Relaxed surfaces of AgPdLiMg2SP2O12 (C2/c)

Miller indices refer to the conventional cell with roughly a = 11.8 Å, b = 12.6 Å, c = 6.4 Å, beta = 114.4°. A slab's termination, or an adsorbate's site, needn't be the most stable one. Unless it was free, the lattice is the bulk crystal's, which may come from another functional.

A (110) slab with CO added as an adsorbate (4 Ag, 1 C, 4 Li, 8 Mg, 49 O, 8 P, 4 Pd and 4 S atoms), relaxed in r2SCAN+rVV10 with the first 41 atoms held:
82
Lattice="6.4 0 0 2.3938 8.3196 0 0 0 30.8391" pbc="T T F"
O 3.257 4.029 6.087
O 5.802 4.204 6.164
Ag 6.047 6.805 6.356
Mg 1.367 4.199 6.561
P 4.477 4.3 6.969
O 6.067 1.035 7.382
O 4.433 5.707 7.603
O 7.891 5.809 7.572
O 1.975 0.616 7.983
O 1.171 2.889 8.003
O 4.482 3.219 8.124
S 0.777 1.435 8.199
Li 4.209 1.174 8.341
O 6.478 7.466 8.721
P 7.67 6.501 8.913
Mg 4.511 7.102 9.042
O 2.509 7.287 9.353
O 6.808 1.522 9.678
Pd 7.206 3.493 9.982
O 7.368 5.479 10.047
Pd 4.062 3.559 10.066
O 3.915 1.572 10.191
O 4.4 5.572 10.376
O 4.616 8.205 10.879
Mg 0.179 0.033 11.122
P 3.505 0.594 11.339
O 7.036 7.899 11.537
S 3.991 5.6 11.83
O 7.057 3.722 11.967
O 3.564 4.153 11.974
Li 7.201 5.794 12.052
O 2.859 6.477 12.09
O 6.482 1.316 12.645
O 3.286 1.333 12.671
O 5.14 5.94 12.657
P 6.703 2.758 13.141
Mg 3.387 3.057 13.709
O 5.431 3.315 13.805
Ag 7.196 8.191 14.082
O 1.45 2.739 14.163
O 7.344 5.58 14.176
Ag 1.6 0.129 14.26
O 3.364 5.007 14.533
Mg 5.407 5.263 14.63
P 2.092 5.564 15.197
O 3.653 2.381 15.686
O 2.312 7.006 15.693
O 5.51 6.983 15.672
O 5.934 1.841 16.252
Li 1.592 2.529 16.284
O 5.232 4.166 16.367
O 1.739 4.6 16.37
S 4.804 2.72 16.512
O 1.759 0.417 16.803
P 5.292 7.723 17.003
Mg 8.617 8.287 17.222
O 4.181 0.114 17.461
O 4.395 2.749 17.968
O 4.884 6.745 18.154
O 1.421 2.844 18.278
Pd 4.728 4.759 18.272
Pd 1.589 4.827 18.354
O 1.995 6.797 18.662
O 6.286 1.043 18.995
Mg 4.284 1.216 19.299
P 1.133 1.826 19.42
O 2.321 0.861 19.603
Li 4.585 7.162 20.002
S 8.017 6.883 20.139
O 4.294 5.085 20.214
O 7.615 5.431 20.333
O 6.822 7.705 20.348
O 0.934 2.528 20.758
O 4.273 2.593 20.773
O 2.726 7.279 20.962
P 4.277 4.021 21.381
Mg 7.402 4.125 21.783
Ag 2.767 1.489 22.039
O 2.961 4.142 22.189
O 5.51 4.274 22.249
C 2.383 0.123 23.418
O 4.489 7.625 24.14

A (110) slab (4 Ag, 4 Li, 8 Mg, 48 O, 8 P, 4 Pd and 4 S atoms), relaxed in HSE06+D4 with the first 41 atoms held:
80
Lattice="6.4 0 0 2.3938 8.3196 0 0 0 30.8391" pbc="T T F"
O 3.257 4.029 6.087
O 5.802 4.204 6.164
Ag 6.047 6.805 6.356
Mg 1.367 4.199 6.561
P 4.477 4.3 6.969
O 6.067 1.035 7.382
O 4.433 5.707 7.603
O 7.891 5.809 7.572
O 1.975 0.616 7.983
O 1.171 2.889 8.003
O 4.482 3.219 8.124
S 0.777 1.435 8.199
Li 4.209 1.174 8.341
O 6.478 7.466 8.721
P 7.67 6.501 8.913
Mg 4.511 7.102 9.042
O 2.509 7.287 9.353
O 6.808 1.522 9.678
Pd 7.206 3.493 9.982
O 7.368 5.479 10.047
Pd 4.062 3.559 10.066
O 3.915 1.572 10.191
O 4.4 5.572 10.376
O 4.616 8.205 10.879
Mg 0.179 0.033 11.122
P 3.505 0.594 11.339
O 7.036 7.899 11.537
S 3.991 5.6 11.83
O 7.057 3.722 11.967
O 3.564 4.153 11.974
Li 7.201 5.794 12.052
O 2.859 6.477 12.09
O 6.482 1.316 12.645
O 3.286 1.333 12.671
O 5.14 5.94 12.657
P 6.703 2.758 13.141
Mg 3.387 3.057 13.709
O 5.431 3.315 13.805
Ag 7.196 8.191 14.082
O 1.45 2.739 14.163
O 7.344 5.58 14.176
Ag 1.598 0.141 14.265
O 3.359 5.005 14.534
Mg 5.409 5.262 14.626
P 2.089 5.56 15.192
O 3.66 2.391 15.686
O 2.308 6.997 15.686
O 5.507 6.986 15.658
O 5.929 1.853 16.251
Li 1.593 2.543 16.29
O 5.226 4.166 16.358
O 1.741 4.605 16.369
S 4.805 2.727 16.505
O 1.757 0.402 16.8
P 5.291 7.716 16.989
Mg 8.616 8.285 17.201
O 4.176 0.112 17.441
O 4.405 2.758 17.954
O 4.902 6.723 18.123
Pd 4.737 4.753 18.247
O 1.427 2.848 18.294
Pd 1.587 4.823 18.334
O 1.974 6.783 18.625
O 6.293 1.031 18.965
Mg 4.288 1.216 19.276
P 1.133 1.809 19.406
O 2.322 0.847 19.584
Li 4.569 7.136 19.947
S 8.019 6.867 20.098
O 4.321 5.071 20.17
O 7.626 5.419 20.289
O 6.837 7.688 20.326
O 4.352 2.595 20.726
O 0.919 2.482 20.755
O 2.733 7.252 20.904
P 4.316 4.01 21.336
Mg 7.429 4.11 21.732
Ag 2.757 1.485 21.98
O 2.995 4.125 22.135
O 5.541 4.283 22.206

A (110) slab with CO added as an adsorbate (4 Ag, 1 C, 4 Li, 8 Mg, 49 O, 8 P, 4 Pd and 4 S atoms), relaxed in HSE06+D4 with the first 41 atoms held:
82
Lattice="6.4 0 0 2.3938 8.3196 0 0 0 30.8391" pbc="T T F"
O 3.257 4.029 6.087
O 5.802 4.204 6.164
Ag 6.047 6.805 6.356
Mg 1.367 4.199 6.561
P 4.477 4.3 6.969
O 6.067 1.035 7.382
O 4.433 5.707 7.603
O 7.891 5.809 7.572
O 1.975 0.616 7.983
O 1.171 2.889 8.003
O 4.482 3.219 8.124
S 0.777 1.435 8.199
Li 4.209 1.174 8.341
O 6.478 7.466 8.721
P 7.67 6.501 8.913
Mg 4.511 7.102 9.042
O 2.509 7.287 9.353
O 6.808 1.522 9.678
Pd 7.206 3.493 9.982
O 7.368 5.479 10.047
Pd 4.062 3.559 10.066
O 3.915 1.572 10.191
O 4.4 5.572 10.376
O 4.616 8.205 10.879
Mg 0.179 0.033 11.122
P 3.505 0.594 11.339
O 7.036 7.899 11.537
S 3.991 5.6 11.83
O 7.057 3.722 11.967
O 3.564 4.153 11.974
Li 7.201 5.794 12.052
O 2.859 6.477 12.09
O 6.482 1.316 12.645
O 3.286 1.333 12.671
O 5.14 5.94 12.657
P 6.703 2.758 13.141
Mg 3.387 3.057 13.709
O 5.431 3.315 13.805
Ag 7.196 8.191 14.082
O 1.45 2.739 14.163
O 7.344 5.58 14.176
Ag 1.598 0.139 14.267
O 3.36 5.004 14.533
Mg 5.409 5.26 14.627
P 2.09 5.561 15.191
O 3.658 2.389 15.689
O 2.308 6.998 15.685
O 5.507 6.979 15.662
O 5.927 1.846 16.252
Li 1.592 2.542 16.286
O 5.227 4.161 16.361
O 1.742 4.605 16.367
S 4.805 2.722 16.508
O 1.756 0.394 16.801
P 5.291 7.71 16.993
Mg 8.614 8.281 17.207
O 4.175 0.105 17.445
O 4.405 2.754 17.958
O 4.901 6.717 18.129
Pd 4.733 4.746 18.249
O 1.42 2.847 18.278
Pd 1.584 4.819 18.332
O 1.98 6.777 18.63
O 6.29 1.035 18.973
Mg 4.285 1.207 19.277
P 1.137 1.813 19.4
O 2.322 0.85 19.572
Li 4.556 7.153 19.944
S 8.015 6.86 20.1
O 4.305 5.051 20.172
O 7.614 5.414 20.289
O 6.835 7.683 20.32
O 0.936 2.497 20.742
O 4.272 2.574 20.763
O 2.727 7.241 20.913
P 4.279 4.007 21.349
Mg 7.408 4.106 21.737
Ag 2.789 1.449 22.027
O 2.968 4.15 22.151
O 5.516 4.262 22.209
C 2.346 0.052 23.402
O 4.425 7.571 24.121
